Relaxed structures from a DFT study of Sr in place of Hf at the 180° domain wall on (010) in polar orthorhombic (Pca21) HfO2

They can include metastable forms and reference structures, such as a clean host or a free molecule. Learned potentials proposed many of the starting structures, and made any amorphous part.

The defect with the wall at one place (Hf111O224Sr, charge -2), relaxed in r2SCAN+rVV10:
336
Lattice="10.0866 5.2312 0 0 10.4624 0 0.0001 0.0002 35.0619" pbc="T T T"
O 1.23 1.243 0.247
O 1.229 6.474 0.248
O 6.272 6.475 0.248
O 3.751 6.603 0.247
O 8.795 6.603 0.25
O 6.271 11.706 0.248
O 3.75 11.834 0.246
O 8.794 11.833 0.249
Hf 0.013 2.795 1.156
Hf 5.055 2.795 1.155
Hf 2.534 5.051 1.155
Hf 7.577 5.051 1.155
Hf 0.013 8.025 1.156
Hf 5.055 8.027 1.155
Hf 2.534 10.282 1.155
Hf 7.577 10.282 1.155
O 1.889 3.281 2.124
O 4.411 4.565 2.123
O 1.889 8.512 2.124
O 6.932 8.512 2.124
O 4.41 9.796 2.124
O 9.454 9.796 2.125
O 6.931 13.743 2.124
O 9.454 15.027 2.125
O 1.905 5.896 2.897
O 6.948 5.896 2.897
O 4.426 7.18 2.896
O 9.47 7.181 2.897
O 1.904 11.128 2.896
O 6.948 11.128 2.897
O 4.426 12.411 2.896
O 9.47 12.411 2.897
Hf 0.039 0.175 3.844
Hf 2.561 2.439 3.844
Hf 0.039 5.406 3.844
Hf 5.083 5.406 3.843
Hf 2.561 7.67 3.844
Hf 7.604 7.67 3.844
Hf 5.083 10.638 3.843
Hf 7.604 12.902 3.843
O 3.819 3.852 4.794
O 1.297 3.993 4.794
O 6.34 3.993 4.794
O 3.819 9.083 4.794
O 8.862 9.083 4.795
O 1.297 9.224 4.794
O 6.34 9.225 4.795
O 8.862 14.314 4.795
O 1.299 1.378 5.223
O 3.821 6.467 5.223
O 8.864 6.467 5.224
O 1.299 6.609 5.223
O 6.343 6.609 5.223
O 3.821 11.699 5.223
O 8.864 11.698 5.224
O 6.343 11.84 5.223
Hf 0.041 2.79 6.166
Hf 5.084 2.791 6.166
Hf 2.562 5.054 6.166
Hf 7.606 5.054 6.166
Hf 0.041 8.021 6.166
Hf 5.084 8.022 6.166
Hf 2.562 10.286 6.166
Hf 7.606 10.286 6.167
O 1.909 3.281 7.121
O 4.43 4.564 7.121
O 1.909 8.512 7.121
O 6.952 8.512 7.122
O 4.43 9.795 7.121
O 9.473 9.795 7.121
O 6.952 13.743 7.122
O 9.473 15.026 7.121
O 1.899 5.895 7.893
O 6.942 5.895 7.894
O 4.421 7.181 7.894
O 9.463 7.181 7.894
O 1.898 11.126 7.894
O 6.942 11.126 7.894
O 4.421 12.412 7.894
O 9.463 12.412 7.894
Hf 0.023 0.178 8.854
Hf 2.545 2.435 8.854
Hf 0.023 5.409 8.854
Hf 5.067 5.41 8.854
Hf 2.545 7.666 8.854
Hf 7.588 7.665 8.855
Hf 5.066 10.641 8.855
Hf 7.588 12.897 8.855
O 1.243 3.86 9.769
O 6.286 3.86 9.771
O 3.765 3.985 9.77
O 1.243 9.091 9.769
O 6.286 9.09 9.771
O 3.765 9.216 9.77
O 8.807 9.215 9.77
O 8.807 14.447 9.769
O 1.274 1.365 10.224
O 3.796 6.479 10.225
O 8.839 6.478 10.226
O 1.274 6.597 10.224
O 6.317 6.596 10.227
O 3.796 11.71 10.225
O 8.839 11.709 10.225
O 6.317 11.828 10.226
Hf 5.019 2.794 11.161
Hf 7.541 5.049 11.161
Hf 2.497 5.05 11.159
Hf 5.019 8.025 11.161
Hf 10.062 8.025 11.159
Hf 2.497 10.281 11.159
Hf 7.54 10.28 11.16
Hf 10.062 13.256 11.159
O 3.144 3.277 12.1
O 0.624 4.566 12.102
O 5.668 4.565 12.105
O 3.145 8.509 12.101
O 8.188 8.509 12.105
O 0.621 9.798 12.1
O 5.667 9.797 12.104
O 8.187 13.739 12.102
O 0.62 1.943 12.871
O 3.147 5.899 12.871
O 8.185 5.9 12.874
O 0.623 7.173 12.869
O 5.665 7.175 12.876
O 3.143 11.131 12.872
O 8.185 11.131 12.873
O 5.663 12.407 12.875
Hf 2.486 2.441 13.846
Hf 10.05 5.401 13.848
Hf 2.489 7.67 13.847
Hf 7.529 7.67 13.85
Hf 5.007 10.634 13.849
Hf 10.05 10.634 13.846
Hf 7.528 12.903 13.849
Hf 5.01 5.404 13.851
O 1.221 3.846 14.777
O 6.264 3.846 14.786
O 3.744 3.999 14.776
O 1.224 9.075 14.768
O 6.265 9.076 14.782
O 3.745 9.23 14.778
O 8.785 9.227 14.781
O 8.783 14.457 14.774
O 1.238 1.233 15.19
O 1.238 6.458 15.19
O 6.28 6.46 15.206
O 3.759 6.614 15.199
O 8.8 6.609 15.203
O 6.279 11.69 15.201
O 3.758 11.846 15.197
O 8.801 11.843 15.197
Hf 5.013 2.787 16.177
Hf 2.489 5.056 16.171
Hf 7.539 5.054 16.184
Hf 5.015 8.018 16.178
Hf 10.055 8.016 16.173
Hf 2.485 10.292 16.173
Hf 7.536 10.285 16.177
Hf 10.057 13.25 16.171
O 3.171 3.291 17.113
O 0.651 4.542 17.127
O 5.697 4.547 17.136
O 3.17 8.526 17.113
O 8.211 8.521 17.131
O 0.618 9.8 17.085
O 5.698 9.779 17.131
O 8.213 13.751 17.125
O 0.663 1.923 17.846
O 0.676 7.134 17.832
O 3.201 5.903 17.852
O 8.214 5.914 17.876
O 5.699 7.165 17.872
O 3.195 11.145 17.852
O 8.232 11.149 17.855
O 5.712 12.389 17.86
Hf 2.524 7.666 18.845
Hf 2.505 2.446 18.854
Hf 5.029 5.401 18.87
Hf 10.079 5.39 18.863
Hf 7.552 7.673 18.877
Hf 5.036 10.637 18.866
Hf 10.071 10.635 18.86
Hf 7.551 12.902 18.866
O 1.266 9.073 19.628
O 6.278 3.842 19.803
O 1.246 3.86 19.788
O 3.757 4.001 19.788
O 6.292 9.084 19.807
O 3.784 9.222 19.793
O 8.799 9.231 19.785
O 8.808 14.434 19.782
O 1.27 1.247 20.163
O 1.26 6.481 20.197
O 6.286 6.477 20.224
O 3.774 6.606 20.223
O 8.821 6.6 20.233
O 6.298 11.695 20.217
O 8.808 11.83 20.205
O 3.784 11.861 20.189
Hf 5.012 2.792 21.202
Hf 7.525 5.049 21.192
Hf 2.506 5.062 21.195
Hf 0.01 8.026 21.157
Hf 5.017 8.03 21.205
Hf 10.081 8.034 21.185
Hf 2.517 10.287 21.165
Hf 7.559 10.287 21.199
O 0.739 9.741 21.871
O 0.635 4.631 22.101
O 5.651 4.568 22.125
O 3.182 8.528 22.149
O 3.208 3.324 22.16
O 8.242 8.547 22.174
O 5.716 9.795 22.155
O 8.272 13.801 22.194
O 0.79 2.078 22.808
O 3.148 5.901 22.913
O 7.897 5.974 22.882
O 0.648 7.21 22.917
O 3.201 11.148 22.882
O 8.219 11.166 22.9
O 5.713 12.409 22.897
O 5.572 7.234 22.96
Sr 10.042 5.326 23.816
Hf 2.492 2.447 23.884
Hf 5.014 5.414 23.869
Hf 2.504 7.676 23.888
Hf 7.509 7.675 23.901
Hf 5.031 10.649 23.882
Hf 10.066 10.633 23.868
Hf 7.558 12.912 23.907
O 1.23 3.882 24.816
O 6.239 3.864 24.826
O 3.774 9.243 24.838
O 8.806 9.229 24.844
O 3.748 4.013 24.854
O 6.279 9.104 24.862
O 1.323 8.948 25.006
O 8.696 14.318 24.984
O 1.218 6.425 25.248
O 3.799 11.836 25.24
O 6.225 6.467 25.276
O 3.73 6.622 25.273
O 6.298 11.713 25.265
O 8.808 11.794 25.276
O 1.325 1.368 25.399
O 8.695 6.675 25.352
Hf 5.009 2.793 26.203
Hf 2.481 5.062 26.2
Hf 7.528 5.063 26.213
Hf 5.005 8.03 26.211
Hf 10.062 8.002 26.188
Hf 2.474 10.3 26.199
Hf 7.553 10.285 26.214
Hf 10.042 13.227 26.23
O 3.175 3.299 27.202
O 0.661 4.538 27.209
O 5.686 4.545 27.206
O 3.212 8.551 27.238
O 8.213 8.566 27.236
O 0.642 9.79 27.223
O 5.701 9.788 27.206
O 8.227 13.789 27.299
O 3.164 5.914 27.938
O 5.681 7.171 27.942
O 3.151 11.148 27.943
O 8.216 11.156 27.947
O 5.679 12.399 27.94
O 0.593 1.957 27.985
O 8.178 5.909 27.969
O 0.66 7.154 27.953
Hf 2.46 2.444 28.883
Hf 4.999 5.408 28.89
Hf 10.026 5.406 28.897
Hf 2.484 7.678 28.894
Hf 7.523 7.677 28.895
Hf 4.989 10.638 28.886
Hf 10.045 10.629 28.893
Hf 7.515 12.904 28.918
O 1.223 3.851 29.881
O 6.26 3.85 29.88
O 3.74 4.004 29.87
O 1.223 9.075 29.878
O 6.264 9.081 29.875
O 3.745 9.238 29.886
O 8.788 9.235 29.886
O 8.787 14.468 29.908
O 1.202 1.23 30.302
O 1.205 6.461 30.301
O 6.243 6.465 30.298
O 3.727 6.619 30.291
O 8.763 6.62 30.311
O 6.236 11.687 30.301
O 8.771 11.843 30.304
O 3.718 11.854 30.287
Hf 4.985 2.789 31.221
Hf 2.472 5.06 31.221
Hf 7.51 5.062 31.23
Hf 4.995 8.022 31.223
Hf 10.037 8.02 31.224
Hf 2.469 10.291 31.222
Hf 7.513 10.288 31.225
Hf 10.038 13.252 31.226
O 3.128 3.287 32.203
O 0.611 4.559 32.208
O 5.645 4.559 32.206
O 3.131 8.518 32.205
O 8.174 8.52 32.209
O 0.613 9.789 32.21
O 5.654 9.787 32.208
O 8.171 13.75 32.212
O 0.607 1.952 32.977
O 3.131 5.895 32.974
O 8.172 5.893 32.982
O 0.608 7.184 32.979
O 5.654 7.183 32.975
O 3.133 11.127 32.972
O 8.172 11.124 32.978
O 5.65 12.415 32.974
Hf 2.483 2.435 33.911
Hf 5.005 5.412 33.912
Hf 10.049 5.411 33.913
Hf 2.484 7.667 33.911
Hf 7.527 7.667 33.914
Hf 5.006 10.643 33.911
Hf 10.049 10.642 33.912
Hf 7.526 12.897 33.913
O 3.782 3.865 34.852
O 1.261 3.981 34.854
O 6.303 3.982 34.854
O 3.782 9.097 34.853
O 8.826 9.096 34.855
O 1.261 9.212 34.855
O 6.304 9.213 34.855
O 8.826 14.327 34.856

The defect with the wall at one place (Hf111O224Sr, charge -2), relaxed in r2SCAN+rVV10:
336
Lattice="10.0866 5.2312 0 0 10.4624 0 0.0001 0.0002 35.0619" pbc="T T T"
O 1.306 1.247 0.217
O 1.306 6.478 0.216
O 6.35 6.479 0.216
O 3.828 6.596 0.217
O 8.871 6.597 0.216
O 6.349 11.71 0.216
O 3.828 11.827 0.218
O 8.871 11.828 0.215
Hf 0.083 2.794 1.151
Hf 5.126 2.794 1.152
Hf 2.605 5.049 1.152
Hf 7.649 5.05 1.151
Hf 0.083 8.025 1.15
Hf 5.127 8.025 1.152
Hf 2.605 10.28 1.152
Hf 7.648 10.281 1.151
O 1.957 3.278 2.096
O 4.479 4.565 2.095
O 1.958 8.508 2.094
O 7.001 8.508 2.092
O 4.478 9.796 2.097
O 9.522 9.797 2.093
O 7 13.74 2.093
O 9.524 15.029 2.092
O 1.96 5.9 2.864
O 7.002 5.9 2.863
O 4.482 7.176 2.866
O 9.526 7.174 2.862
O 1.96 11.131 2.865
O 6.998 11.131 2.862
O 4.48 12.406 2.868
O 9.523 12.404 2.86
Hf 0.095 0.17 3.839
Hf 2.616 2.438 3.841
Hf 0.096 5.403 3.837
Hf 5.138 5.403 3.84
Hf 2.617 7.671 3.84
Hf 7.659 7.672 3.837
Hf 5.135 10.635 3.842
Hf 7.657 12.902 3.838
O 3.881 3.845 4.773
O 1.36 3.996 4.772
O 6.401 3.999 4.77
O 3.881 9.077 4.777
O 8.925 9.077 4.768
O 1.362 9.226 4.765
O 6.402 9.23 4.768
O 8.922 14.306 4.759
O 1.346 1.378 5.194
O 3.867 6.459 5.192
O 8.908 6.464 5.181
O 1.345 6.612 5.188
O 6.388 6.615 5.188
O 3.866 11.691 5.197
O 8.908 11.689 5.181
O 6.386 11.845 5.19
Hf 0.091 2.785 6.165
Hf 5.13 2.787 6.169
Hf 2.61 5.054 6.168
Hf 7.66 5.061 6.164
Hf 0.089 8.019 6.162
Hf 5.133 8.018 6.169
Hf 2.607 10.285 6.175
Hf 7.657 10.287 6.162
O 1.935 3.29 7.122
O 4.448 4.548 7.123
O 1.933 8.52 7.116
O 6.975 8.522 7.105
O 4.449 9.778 7.127
O 9.495 9.774 7.118
O 6.976 13.757 7.104
O 9.527 15.031 7.076
O 1.913 5.918 7.846
O 6.951 5.914 7.844
O 9.483 7.154 7.837
O 6.945 11.135 7.844
O 9.47 12.365 7.823
O 4.434 7.158 7.851
O 1.932 11.145 7.867
O 4.446 12.396 7.863
Hf 7.641 7.678 8.846
Hf 7.622 12.897 8.836
Hf 0.067 0.159 8.855
Hf 2.594 2.442 8.868
Hf 0.075 5.404 8.852
Hf 5.11 5.405 8.857
Hf 2.595 7.67 8.857
Hf 5.117 10.632 8.862
O 8.88 14.305 9.619
O 3.854 3.852 9.799
O 1.347 3.999 9.776
O 6.362 3.99 9.784
O 3.867 9.073 9.794
O 8.9 9.091 9.779
O 1.338 9.203 9.773
O 6.389 9.232 9.779
O 1.325 1.368 10.224
O 3.848 6.464 10.208
O 8.876 6.479 10.155
O 1.338 6.598 10.196
O 6.362 6.63 10.18
O 3.86 11.708 10.215
O 8.886 11.712 10.188
O 6.372 11.837 10.214
Hf 0.049 8.026 11.148
Hf 0.065 2.803 11.176
Hf 5.129 2.799 11.195
Hf 2.587 5.056 11.19
Hf 7.629 5.055 11.156
Hf 5.134 8.023 11.193
Hf 2.621 10.28 11.183
Hf 7.64 10.293 11.186
O 9.408 14.972 11.863
O 4.431 4.564 12.146
O 4.495 9.799 12.116
O 9.511 9.863 12.091
O 6.964 13.758 12.14
O 1.904 3.315 12.164
O 1.874 8.569 12.185
O 6.938 8.554 12.15
O 9.357 7.311 12.8
O 1.927 5.935 12.891
O 6.946 5.916 12.873
O 4.434 7.178 12.888
O 6.998 11.132 12.904
O 2.25 11.204 12.873
O 9.498 12.441 12.908
O 4.575 12.464 12.951
Sr 0.104 0.095 13.808
Hf 2.637 2.444 13.892
Hf 0.08 5.402 13.859
Hf 5.115 5.417 13.873
Hf 2.589 7.68 13.898
Hf 7.654 7.678 13.875
Hf 5.131 10.645 13.86
Hf 7.642 12.907 13.879
O 1.34 3.998 14.836
O 6.372 4.012 14.828
O 3.907 9.095 14.817
O 8.916 9.113 14.807
O 6.398 9.243 14.845
O 3.867 3.872 14.852
O 1.45 9.087 14.974
O 8.822 14.178 14.997
O 6.347 6.605 15.231
O 8.928 11.655 15.24
O 1.451 1.444 15.344
O 3.848 6.482 15.256
O 1.338 6.563 15.267
O 3.921 11.698 15.267
O 6.416 11.853 15.264
O 8.82 6.599 15.391
Hf 0.084 2.771 16.179
Hf 5.141 2.799 16.202
Hf 2.593 5.054 16.205
Hf 7.672 5.068 16.19
Hf 0.104 7.996 16.221
Hf 5.137 8.024 16.194
Hf 2.618 10.294 16.204
Hf 7.665 10.293 16.191
O 1.933 3.335 17.228
O 4.445 4.556 17.197
O 6.971 8.53 17.194
O 4.46 9.776 17.197
O 9.485 9.769 17.201
O 6.933 13.782 17.23
O 9.504 15.021 17.214
O 1.919 8.557 17.29
O 1.929 5.924 17.938
O 6.995 5.916 17.934
O 4.466 7.168 17.931
O 6.982 11.145 17.929
O 4.464 12.402 17.933
O 9.486 12.385 17.944
O 9.553 7.189 17.977
O 1.967 11.139 17.96
Hf 0.119 0.174 18.888
Hf 2.623 2.446 18.885
Hf 0.101 5.397 18.884
Hf 5.157 5.406 18.877
Hf 2.631 7.673 18.909
Hf 7.685 7.675 18.874
Hf 5.147 10.639 18.881
Hf 7.661 12.909 18.885
O 3.882 3.849 19.865
O 1.357 4.003 19.876
O 6.4 4.007 19.877
O 3.886 9.081 19.871
O 8.923 9.082 19.872
O 1.358 9.237 19.898
O 6.406 9.235 19.861
O 8.922 14.306 19.869
O 1.383 1.389 20.302
O 3.91 6.455 20.291
O 8.944 6.46 20.293
O 1.374 6.612 20.295
O 6.428 6.623 20.278
O 3.903 11.696 20.289
O 8.94 11.692 20.292
O 6.418 11.85 20.282
Hf 0.109 2.788 21.214
Hf 5.151 2.791 21.214
Hf 2.632 5.057 21.216
Hf 7.676 5.06 21.213
Hf 0.107 8.021 21.217
Hf 5.161 8.02 21.212
Hf 2.635 10.293 21.221
Hf 7.674 10.291 21.212
O 1.972 3.289 22.2
O 4.492 4.556 22.199
O 1.974 8.518 22.203
O 7.018 8.518 22.193
O 4.5 9.789 22.196
O 9.534 9.789 22.199
O 7.015 13.749 22.196
O 9.532 15.019 22.201
O 1.973 5.892 22.969
O 7.012 5.896 22.963
O 4.495 7.184 22.965
O 9.538 7.183 22.968
O 1.973 11.123 22.973
O 7.014 11.126 22.965
O 4.492 12.414 22.966
O 9.538 12.415 22.97
Hf 0.097 0.179 23.904
Hf 2.618 2.435 23.905
Hf 0.097 5.41 23.903
Hf 5.14 5.412 23.902
Hf 2.619 7.665 23.904
Hf 7.663 7.666 23.902
Hf 5.14 10.643 23.903
Hf 7.662 12.898 23.902
O 1.319 3.865 24.846
O 6.363 3.866 24.844
O 3.841 3.981 24.845
O 1.32 9.095 24.847
O 6.364 9.096 24.843
O 3.842 9.212 24.845
O 8.885 9.212 24.845
O 8.884 14.443 24.846
O 1.351 1.371 25.303
O 3.874 6.474 25.301
O 8.915 6.474 25.3
O 1.351 6.602 25.302
O 6.395 6.603 25.299
O 3.873 11.706 25.301
O 8.916 11.705 25.301
O 6.395 11.834 25.3
Hf 0.046 2.795 26.209
Hf 5.09 2.795 26.208
Hf 2.568 5.051 26.208
Hf 7.611 5.051 26.208
Hf 0.046 8.025 26.208
Hf 5.091 8.026 26.207
Hf 2.568 10.282 26.208
Hf 7.612 10.282 26.208
O 3.213 3.281 27.177
O 0.692 4.564 27.178
O 5.735 4.565 27.177
O 3.214 8.512 27.177
O 8.256 8.512 27.177
O 0.692 9.795 27.178
O 5.735 9.796 27.176
O 8.256 13.743 27.177
O 3.197 5.896 27.949
O 8.241 5.896 27.949
O 0.676 7.18 27.95
O 5.719 7.18 27.949
O 3.197 11.127 27.95
O 8.241 11.127 27.949
O 5.719 12.411 27.949
O 0.675 1.949 27.95
Hf 0.02 0.175 28.897
Hf 2.541 2.439 28.896
Hf 0.02 5.406 28.897
Hf 5.063 5.406 28.896
Hf 2.541 7.67 28.896
Hf 7.585 7.67 28.896
Hf 5.063 10.637 28.896
Hf 7.585 12.901 28.896
O 1.284 3.852 29.848
O 6.327 3.852 29.847
O 3.805 3.993 29.848
O 1.284 9.083 29.848
O 6.327 9.083 29.847
O 3.805 9.224 29.848
O 8.849 9.224 29.847
O 8.848 14.455 29.847
O 1.281 1.236 30.277
O 1.281 6.467 30.276
O 6.325 6.467 30.276
O 3.803 6.609 30.276
O 8.846 6.609 30.276
O 6.324 11.698 30.276
O 3.803 11.84 30.276
O 8.846 11.84 30.276
Hf 0.018 2.79 31.219
Hf 5.061 2.79 31.219
Hf 2.54 5.054 31.22
Hf 7.583 5.054 31.219
Hf 0.018 8.021 31.219
Hf 5.061 8.022 31.219
Hf 2.54 10.285 31.219
Hf 7.583 10.286 31.219
O 3.194 3.281 32.175
O 0.672 4.563 32.174
O 5.715 4.564 32.174
O 3.194 8.512 32.175
O 8.237 8.512 32.174
O 0.672 9.795 32.174
O 5.715 9.795 32.174
O 8.237 13.743 32.174
O 0.682 1.95 32.947
O 3.204 5.895 32.947
O 8.247 5.895 32.947
O 0.682 7.18 32.947
O 5.725 7.181 32.947
O 3.203 11.126 32.947
O 8.247 11.126 32.946
O 5.725 12.412 32.947
Hf 0.036 0.178 33.908
Hf 2.558 2.434 33.908
Hf 0.036 5.41 33.908
Hf 5.079 5.41 33.908
Hf 2.558 7.666 33.908
Hf 7.601 7.666 33.907
Hf 5.079 10.641 33.907
Hf 7.601 12.897 33.907
O 3.86 3.859 34.824
O 1.338 3.984 34.824
O 6.381 3.984 34.823
O 3.86 9.091 34.824
O 8.903 9.091 34.822
O 1.338 9.215 34.822
O 6.381 9.216 34.823
O 8.903 14.322 34.822
